Relaxed structures from a DFT study of Ga on As's site at the perfect screw dislocation in GaAs (F-43m)

They can include metastable forms and reference structures, such as a clean host or a free molecule. Learned potentials proposed many of the starting structures, and made any amorphous part.

The defect in the dipole's cell (As287Ga289), relaxed in r2SCAN:
576
Lattice="21.2493 -19.6576 2.0034 20.655 19.6576 -2.0062 0 0 16.0337" pbc="T T T"
Ga 30.107 10.228 -0.97
As 13.835 9.366 -0.768
As 27.781 9.446 -0.759
Ga 13.837 6.907 -0.689
As 25.474 6.17 -0.563
Ga 16.151 10.191 -0.604
Ga 23.126 10.258 -0.567
As 16.145 12.647 -0.571
Ga 25.43 13.553 -0.592
As 18.511 6.128 -0.506
Ga 20.823 6.966 -0.487
As 20.81 9.422 -0.529
As 23.114 12.715 -0.505
Ga 18.458 13.481 -0.475
Ga 18.542 3.676 -0.362
As 18.437 15.934 -0.323
Ga 20.739 16.784 -0.292
Ga 40.736 0.404 0.028
As 20.666 19.233 -0.027
Ga 5.791 0.481 0.113
As 25.696 -3.66 0.382
Ga 14.119 -2.953 0.38
Ga 29.996 0.544 0.403
As 5.691 2.921 0.385
Ga 35.983 3.612 0.443
Ga 28.011 -2.815 0.458
As 33.678 2.736 0.626
Ga 8.006 3.695 0.619
As 11.851 -3.883 0.692
As 8.011 6.161 0.731
As 30.403 -6.944 0.829
Ga 11.809 -6.299 0.773
Ga 31.289 6.962 0.914
As 10.335 9.401 0.976
As 31.292 9.418 0.988
As 9.459 -6.973 1.12
Ga 10.33 6.941 1.058
Ga 32.715 -6.153 1.198
As 28.945 6.254 1.225
Ga 12.668 10.17 1.205
As 32.71 -3.685 1.301
As 12.73 2.788 1.327
Ga 28.959 3.833 1.307
Ga 26.62 10.271 1.29
As 15.015 6.103 1.366
Ga 24.308 6.993 1.448
As 17.32 9.387 1.421
As 24.299 9.449 1.421
As 26.618 12.734 1.363
Ga 14.981 13.45 1.429
Ga 7.039 -2.77 1.529
Ga 15.032 3.642 1.516
As 21.994 6.155 1.524
Ga 17.332 6.93 1.473
Ga 19.636 10.22 1.475
As 19.621 12.675 1.526
Ga 21.933 13.512 1.525
As 4.739 -3.644 1.587
Ga 35.034 -2.922 1.594
As 26.67 2.903 1.587
As 10.714 -0.567 1.659
As 19.712 2.854 1.679
Ga 22.016 3.7 1.664
As 21.896 15.965 1.686
As 34.913 -0.478 1.922
Ga 12.948 0.372 1.916
Ga 26.602 0.434 1.905
As 17.502 -0.448 2.02
As 24.335 -0.399 1.984
Ga 2.288 0.436 2.007
Ga 19.795 0.407 1.963
Ga 37.231 0.376 2.016
As 6.959 -0.335 2.097
As 20.016 -16.804 2.298
Ga 22.317 -15.953 2.311
As 22.191 -3.692 2.283
Ga 17.563 -2.9 2.271
Ga 24.492 -2.839 2.318
As 22.288 -13.498 2.446
As 19.918 -6.987 2.441
Ga 22.227 -6.145 2.442
As 15.264 -3.749 2.402
As 37.178 2.817 2.394
Ga 4.538 3.729 2.408
Ga 17.629 -12.741 2.496
Ga 24.599 -12.662 2.517
As 17.62 -10.283 2.545
As 24.593 -10.204 2.545
Ga 19.933 -9.444 2.492
Ga 15.277 -6.202 2.539
As 15.314 -13.581 2.599
As 26.908 -6.905 2.599
As 29.264 -3.624 2.597
Ga 10.611 -2.914 2.612
Ga 26.905 -9.361 2.675
As 9.178 3.012 2.721
Ga 12.966 -9.472 2.764
As 12.967 -7.024 2.775
Ga 29.238 -6.094 2.773
Ga 32.482 3.646 2.75
As 32.48 6.11 2.844
Ga 30.005 0.63 2.949
Ga 30.113 10.251 3.044
Ga 9.077 0.607 3.068
As 11.525 6.109 3.131
As 33.923 -7.042 3.192
Ga 8.289 -6.103 3.189
Ga 11.526 3.642 3.227
Ga 31.566 -2.915 3.343
As 30.133 3.031 3.278
Ga 13.843 6.92 3.334
Ga 27.781 7.015 3.28
As 13.832 9.38 3.264
As 27.784 9.468 3.274
As 8.315 -3.631 3.362
Ga 16.151 10.193 3.412
Ga 23.124 10.249 3.443
Ga 25.429 13.539 3.411
As 18.506 6.117 3.502
As 25.469 6.187 3.451
Ga 20.82 6.957 3.52
As 20.809 9.413 3.478
As 16.14 12.649 3.451
As 23.113 12.704 3.501
Ga 18.453 13.484 3.541
As 36.224 -3.755 3.575
As 16.22 2.818 3.583
Ga 18.533 3.661 3.649
Ga 25.488 3.734 3.567
Ga 38.523 -2.905 3.703
Ga 3.543 -2.839 3.653
As 23.184 2.89 3.689
As 18.42 15.939 3.697
Ga 20.723 16.788 3.725
As 27.896 -0.332 3.894
As 38.466 -0.454 3.955
As 3.389 -0.399 3.994
As 20.949 -0.423 3.994
Ga 16.268 0.378 3.966
Ga 23.221 0.441 3.962
Ga 40.756 0.401 4.007
As 20.64 19.237 4.001
As 13.94 -0.478 4.068
Ga 5.655 0.436 4.078
Ga 33.913 0.37 4.055
As 23.486 -16.773 4.291
Ga 18.833 -15.998 4.333
As 18.727 -3.726 4.289
Ga 21.024 -2.873 4.254
As 31.675 -0.568 4.293
Ga 18.756 -6.179 4.438
As 25.684 -3.641 4.382
Ga 14.076 -2.923 4.388
Ga 27.986 -2.77 4.432
As 5.712 2.905 4.396
As 18.804 -13.541 4.478
As 25.763 -13.476 4.528
Ga 21.116 -12.698 4.459
As 21.104 -10.241 4.498
Ga 23.418 -9.401 4.532
As 16.449 -7.02 4.528
As 23.405 -6.944 4.47
Ga 35.994 3.634 4.461
Ga 14.149 -12.759 4.647
Ga 16.456 -9.474 4.566
Ga 25.719 -6.101 4.556
As 33.691 2.784 4.644
Ga 28.076 -12.656 4.697
As 14.146 -10.307 4.716
As 28.075 -10.204 4.701
As 11.743 -3.659 4.679
Ga 7.999 3.831 4.679
As 30.407 -6.971 4.839
Ga 11.758 -6.144 4.775
As 7.989 6.253 4.754
Ga 30.4 -9.425 4.927
Ga 31.286 6.942 4.912
As 10.338 9.41 4.984
As 31.289 9.402 4.99
As 9.45 -6.944 5.139
Ga 10.335 6.954 5.064
Ga 32.76 -6.301 5.183
As 28.961 6.177 5.246
Ga 12.662 10.189 5.247
As 32.803 -3.888 5.26
Ga 26.608 10.278 5.31
As 12.723 2.738 5.368
Ga 28.951 3.72 5.351
As 15.013 6.079 5.379
As 17.323 9.379 5.429
As 24.294 9.445 5.435
As 26.602 12.732 5.382
Ga 7.06 -2.813 5.503
Ga 15.03 3.614 5.537
As 21.99 6.156 5.537
Ga 17.33 6.92 5.483
Ga 24.303 6.989 5.465
Ga 19.639 10.217 5.483
As 19.63 12.674 5.532
Ga 14.972 13.453 5.453
Ga 21.942 13.516 5.53
As 4.748 -3.663 5.588
Ga 35.071 -2.958 5.594
As 26.641 2.926 5.59
Ga 9.042 0.555 5.674
As 19.715 2.854 5.689
Ga 22.02 3.703 5.675
As 21.912 15.972 5.686
Ga 26.701 0.484 5.848
As 35.145 -0.507 5.935
As 17.5 -0.456 5.973
As 6.834 -0.391 6.028
As 24.41 -0.384 5.98
Ga 19.784 0.404 5.951
Ga 37.387 0.374 6.024
Ga 12.853 0.332 6.132
Ga 2.28 0.434 6.054
As 20.013 -16.81 6.3
Ga 22.314 -15.962 6.313
As 22.188 -3.686 6.293
Ga 17.558 -2.905 6.267
Ga 24.485 -2.829 6.32
As 15.259 -3.758 6.383
As 37.201 2.809 6.394
Ga 4.533 3.726 6.39
As 22.288 -13.507 6.452
Ga 17.632 -12.734 6.507
Ga 24.598 -12.667 6.526
Ga 19.934 -9.439 6.503
As 19.919 -6.983 6.453
Ga 15.275 -6.212 6.534
Ga 22.229 -6.142 6.45
As 15.319 -13.567 6.616
As 17.622 -10.277 6.558
As 24.586 -10.213 6.552
As 26.891 -6.935 6.597
As 29.21 -3.661 6.564
Ga 12.961 -9.48 6.736
Ga 26.903 -9.392 6.676
As 12.958 -7.026 6.722
As 9.173 2.87 6.654
Ga 29.209 -6.119 6.765
Ga 10.608 -3.014 6.827
Ga 32.455 3.635 6.775
As 31.69 -0.624 6.856
As 32.463 6.101 6.854
Ga 31.552 -3.045 7.143
As 10.698 -0.589 7.084
As 11.509 6.107 7.136
Ga 30.107 10.231 7.05
Ga 8.267 -6.109 7.213
Ga 11.482 3.643 7.204
As 33.904 -7.016 7.259
As 30.133 2.874 7.312
Ga 13.838 6.9 7.34
Ga 27.785 6.998 7.274
As 13.839 9.357 7.27
As 27.782 9.45 7.277
As 8.271 -3.652 7.405
Ga 16.155 10.186 7.419
Ga 25.431 13.553 7.429
As 18.513 6.127 7.513
As 25.472 6.177 7.464
Ga 20.825 6.965 7.533
As 20.812 9.42 7.49
Ga 23.127 10.258 7.454
As 16.15 12.641 7.456
As 23.115 12.715 7.514
Ga 18.461 13.479 7.546
As 36.192 -3.752 7.623
As 16.244 2.821 7.602
Ga 25.496 3.724 7.609
Ga 38.499 -2.907 7.729
Ga 3.562 -2.83 7.653
As 23.188 2.887 7.703
Ga 18.544 3.674 7.659
As 18.436 15.932 7.696
Ga 20.737 16.783 7.725
As 27.749 -0.412 7.931
Ga 33.828 0.321 7.87
As 38.448 -0.461 8.029
As 3.489 -0.386 8.008
As 20.941 -0.417 7.998
Ga 16.429 0.384 7.972
Ga 23.239 0.437 7.953
Ga 40.73 0.398 8.048
As 20.662 19.232 7.993
As 14.188 -0.502 8.057
Ga 5.791 0.481 8.131
Ga 29.968 0.524 8.115
As 23.477 -16.772 8.303
Ga 18.842 -15.991 8.342
As 18.718 -3.719 8.297
Ga 21.019 -2.868 8.264
Ga 18.748 -6.175 8.447
As 25.652 -3.672 8.378
Ga 14.12 -2.953 8.398
Ga 27.954 -2.842 8.44
As 5.691 2.922 8.403
As 18.809 -13.539 8.484
As 25.764 -13.477 8.539
Ga 21.118 -12.7 8.465
As 21.102 -10.246 8.505
Ga 23.414 -9.41 8.541
As 16.437 -7.014 8.538
As 23.395 -6.956 8.479
Ga 35.988 3.608 8.454
Ga 16.446 -9.472 8.576
Ga 25.707 -6.126 8.558
As 33.68 2.731 8.621
Ga 8.006 3.697 8.636
Ga 14.134 -12.749 8.658
Ga 28.071 -12.636 8.74
As 14.124 -10.285 8.724
As 28.072 -10.188 8.726
As 11.852 -3.882 8.71
As 8.011 6.164 8.748
As 30.393 -6.956 8.837
Ga 11.81 -6.298 8.791
Ga 30.405 -9.418 8.936
Ga 31.295 6.95 8.927
As 10.334 9.409 8.993
As 31.292 9.408 9.003
As 9.459 -6.971 9.139
Ga 10.33 6.946 9.076
Ga 32.693 -6.137 9.201
Ga 12.659 10.198 9.224
As 32.651 -3.651 9.304
As 12.729 2.788 9.346
Ga 28.999 3.764 9.343
As 28.966 6.203 9.255
Ga 26.62 10.272 9.317
As 15.018 6.099 9.389
As 17.324 9.384 9.441
As 24.299 9.45 9.443
As 26.618 12.735 9.386
Ga 14.978 13.469 9.443
Ga 7.041 -2.769 9.547
Ga 15.032 3.64 9.537
As 21.995 6.155 9.546
Ga 17.333 6.928 9.492
Ga 24.307 6.994 9.474
Ga 19.638 10.22 9.494
As 19.624 12.675 9.545
Ga 21.935 13.514 9.542
As 4.741 -3.644 9.606
Ga 34.994 -2.904 9.617
As 26.686 2.899 9.608
As 10.713 -0.567 9.677
As 19.716 2.853 9.7
Ga 22.02 3.699 9.688
As 21.899 15.966 9.701
Ga 12.947 0.372 9.934
Ga 26.649 0.438 9.926
As 17.505 -0.45 10.042
As 34.865 -0.466 9.96
As 24.371 -0.4 10.012
Ga 2.285 0.437 10.025
Ga 19.799 0.406 9.99
Ga 37.199 0.37 10.031
As 6.96 -0.333 10.115
As 20.009 -16.81 10.314
Ga 22.311 -15.958 10.327
As 22.19 -3.692 10.302
Ga 17.567 -2.902 10.291
Ga 24.493 -2.845 10.339
As 15.267 -3.751 10.42
As 37.17 2.816 10.413
Ga 4.538 3.731 10.425
As 22.282 -13.505 10.463
Ga 17.627 -12.744 10.512
Ga 24.592 -12.672 10.534
Ga 19.931 -9.445 10.509
As 19.917 -6.988 10.458
Ga 22.226 -6.146 10.46
As 15.311 -13.585 10.612
As 17.618 -10.285 10.561
As 24.581 -10.216 10.561
As 26.876 -6.932 10.611
Ga 15.277 -6.205 10.556
As 29.131 -3.692 10.557
Ga 10.611 -2.914 10.63
Ga 26.891 -9.381 10.691
Ga 30.054 0.448 10.67
As 9.178 3.015 10.738
Ga 12.966 -9.479 10.779
As 12.967 -7.029 10.791
Ga 29.201 -6.145 10.776
Ga 32.498 3.632 10.762
As 32.479 6.097 10.857
Ga 9.078 0.609 11.085
As 11.524 6.115 11.148
Ga 30.113 10.242 11.06
As 33.91 -6.999 11.203
Ga 8.289 -6.103 11.208
Ga 31.331 -2.796 11.214
Ga 11.526 3.646 11.245
As 30.197 2.847 11.295
Ga 13.84 6.93 11.348
Ga 27.795 6.986 11.3
As 13.829 9.395 11.274
As 27.79 9.447 11.29
As 8.315 -3.631 11.381
Ga 16.151 10.202 11.425
Ga 25.427 13.545 11.429
As 18.505 6.116 11.52
As 25.475 6.178 11.47
Ga 20.818 6.958 11.538
As 20.808 9.414 11.496
Ga 23.123 10.251 11.462
As 16.139 12.658 11.461
As 23.113 12.706 11.519
As 36.211 -3.736 11.589
As 16.22 2.815 11.601
Ga 25.501 3.724 11.593
Ga 18.453 13.49 11.555
Ga 38.515 -2.898 11.715
Ga 3.544 -2.836 11.669
As 23.195 2.885 11.709
Ga 18.532 3.661 11.666
As 18.422 15.945 11.706
Ga 20.725 16.792 11.738
As 27.989 -0.368 11.917
As 3.389 -0.396 12.011
As 20.97 -0.423 12.015
As 38.447 -0.447 11.973
Ga 16.265 0.376 11.984
Ga 23.252 0.436 11.991
Ga 40.742 0.403 12.023
As 20.638 19.241 12.013
As 13.937 -0.48 12.085
Ga 5.656 0.439 12.094
Ga 33.803 0.453 12.098
As 23.485 -16.772 12.307
Ga 18.826 -16 12.349
As 18.733 -3.725 12.308
Ga 21.033 -2.872 12.278
As 25.671 -3.653 12.409
Ga 14.076 -2.925 12.405
As 5.714 2.908 12.413
As 18.802 -13.542 12.495
As 25.766 -13.472 12.545
Ga 21.113 -12.7 12.476
As 21.101 -10.243 12.516
As 16.45 -7.021 12.545
As 23.401 -6.947 12.49
Ga 18.758 -6.179 12.456
Ga 27.976 -2.806 12.462
Ga 31.697 -0.641 12.54
Ga 36.013 3.664 12.486
Ga 16.456 -9.476 12.583
Ga 23.415 -9.405 12.55
Ga 25.716 -6.111 12.578
Ga 14.15 -12.766 12.665
Ga 28.079 -12.648 12.714
As 14.144 -10.312 12.732
As 28.079 -10.194 12.718
As 11.743 -3.663 12.696
As 33.711 2.853 12.688
Ga 8.001 3.837 12.696
As 30.404 -6.941 12.85
Ga 11.758 -6.149 12.792
As 7.991 6.26 12.772
Ga 30.406 -9.403 12.943
Ga 31.289 6.928 12.93
As 10.337 9.428 13
As 31.289 9.392 13.005
Ga 10.336 6.966 13.08
As 9.451 -6.951 13.156
Ga 32.739 -6.18 13.163
As 32.77 -3.714 13.226
As 28.98 6.115 13.249
Ga 12.656 10.228 13.241
Ga 26.608 10.278 13.317
As 12.722 2.738 13.383
Ga 28.993 3.635 13.376
As 15.013 6.081 13.389
As 17.321 9.382 13.442
As 24.295 9.444 13.449
As 26.601 12.732 13.394
Ga 7.06 -2.811 13.52
Ga 17.328 6.923 13.498
Ga 24.302 6.987 13.479
Ga 19.637 10.22 13.498
As 19.628 12.677 13.546
Ga 14.97 13.474 13.457
Ga 21.941 13.519 13.546
As 4.747 -3.659 13.604
Ga 35.071 -2.896 13.604
As 26.66 2.907 13.608
Ga 15.029 3.615 13.55
As 21.989 6.155 13.551
Ga 9.042 0.557 13.69
As 19.714 2.853 13.702
Ga 22.019 3.702 13.688
As 21.911 15.974 13.7
Ga 26.78 0.472 13.894
As 17.501 -0.458 13.986
As 35.116 -0.454 13.953
As 6.835 -0.39 14.044
As 24.463 -0.386 14
Ga 19.784 0.403 13.962
Ga 37.369 0.39 14.043
Ga 12.851 0.331 14.148
Ga 2.278 0.438 14.069
As 20.009 -16.807 14.317
Ga 22.312 -15.961 14.329
As 22.202 -3.682 14.319
Ga 17.557 -2.906 14.284
As 15.259 -3.76 14.4
Ga 24.504 -2.829 14.36
As 37.206 2.824 14.418
Ga 4.533 3.729 14.406
As 22.289 -13.505 14.469
Ga 17.642 -12.719 14.524
Ga 24.599 -12.664 14.542
Ga 19.939 -9.432 14.521
As 19.925 -6.977 14.472
Ga 22.235 -6.137 14.473
As 15.332 -13.543 14.638
As 17.628 -10.266 14.576
As 24.588 -10.21 14.569
As 26.896 -6.931 14.62
Ga 15.274 -6.214 14.551
As 29.232 -3.651 14.594
Ga 26.906 -9.387 14.694
As 12.957 -7.029 14.738
As 9.173 2.872 14.669
Ga 12.96 -9.485 14.753
Ga 29.214 -6.105 14.79
Ga 10.608 -3.015 14.842
Ga 32.442 3.653 14.827
As 32.465 6.115 14.882
As 10.697 -0.589 15.1
As 31.636 -0.58 15.063
As 11.509 6.109 15.149
As 33.892 -6.961 15.242
Ga 8.267 -6.111 15.227
Ga 31.57 -2.99 15.216
Ga 11.482 3.646 15.218
Ga 27.786 6.994 15.262
As 8.271 -3.653 15.42
As 30.138 2.851 15.386
As 36.208 -3.731 15.617
As 16.243 2.822 15.615
Ga 25.494 3.715 15.623
Ga 38.512 -2.896 15.739
Ga 3.561 -2.828 15.669
As 23.184 2.885 15.711
Ga 33.79 0.316 15.918
As 38.454 -0.451 16.038
As 3.488 -0.384 16.023
As 20.94 -0.418 16.004
As 27.796 -0.393 16.002
Ga 16.427 0.385 15.984
Ga 23.241 0.435 15.954
As 14.187 -0.502 16.071
As 23.477 -16.769 16.318
As 18.717 -3.717 16.314
Ga 21.018 -2.867 16.281
Ga 18.847 -15.983 16.362
As 18.815 -13.531 16.502
Ga 21.123 -12.694 16.482
As 21.109 -10.24 16.523
As 23.407 -6.948 16.499
Ga 18.748 -6.173 16.464
As 25.766 -13.473 16.556
Ga 16.447 -9.467 16.594
Ga 23.421 -9.403 16.559
As 16.437 -7.011 16.556
Ga 25.72 -6.112 16.584
Ga 14.137 -12.74 16.681
As 14.126 -10.278 16.743
As 28.076 -10.182 16.745
Ga 28.073 -12.631 16.758
Ga 30.407 -9.407 16.959
